Relaxed crystal structures

Hf2N2Te (C2/c), relaxed in r2SCAN:
{"group": "C2/c", "cell": {"a": 13.122, "b": 4.096, "c": 7.268, "beta": 106.11}, "sites": [["Hf", "8f", 0.1814, -0.0011, 0.0907], ["N", "8f", 0.2316, 0.4992, 0.6158], ["Te", "4e", 0, 0.8343, 0.25]]}

Hf2N2Te (P42/mmc), relaxed in HSEsol:
{"group": "P4_2/mmc", "cell": {"a": 3.875, "c": 24.941}, "sites": [["Te", "2a", 0, 0, 0], ["Te", "2f", 0.5, 0.5, 0.25], ["Hf", "4i", 0, 0.5, 0.0909], ["Hf", "4i", 0, 0.5, 0.3405], ["N", "4g", 0, 0, 0.1305], ["N", "4h", 0.5, 0.5, 0.12]]}

Hf2N2Po (C2/c), relaxed in HSEsol:
{"group": "C2/c", "cell": {"a": 13.194, "b": 4.035, "c": 7.256, "beta": 106.02}, "sites": [["Hf", "8f", 0.1811, -0.0012, 0.0905], ["N", "8f", 0.2352, 0.4988, 0.6177], ["Po", "4e", 0, 0.7537, 0.25]]}

HfNTe (C2/c), relaxed in HSEsol:
{"group": "C2/c", "cell": {"a": 17.017, "b": 4.124, "c": 7.266, "beta": 102.43}, "sites": [["Hf", "8f", 0.1995, 0.0016, 0.3494], ["N", "8f", 0.2344, 0.5001, 0.3672], ["Te", "8f", 0.0668, 0.1882, 0.0324]]}

Hf2N2Te (Immm), relaxed in HSEsol:
{"group": "Immm", "cell": {"a": 3.957, "b": 3.803, "c": 37.341}, "sites": [["Te", "2a", 0, 0, 0], ["Te", "4i", 0, 0, 0.3331], ["Hf", "4j", 0.5, 0, 0.4391], ["Hf", "4j", 0.5, 0, 0.106], ["Hf", "4j", 0.5, 0, 0.2731], ["N", "4i", 0, 0, 0.0883], ["N", "4i", 0, 0, 0.4212], ["N", "4i", 0, 0, 0.2476]]}
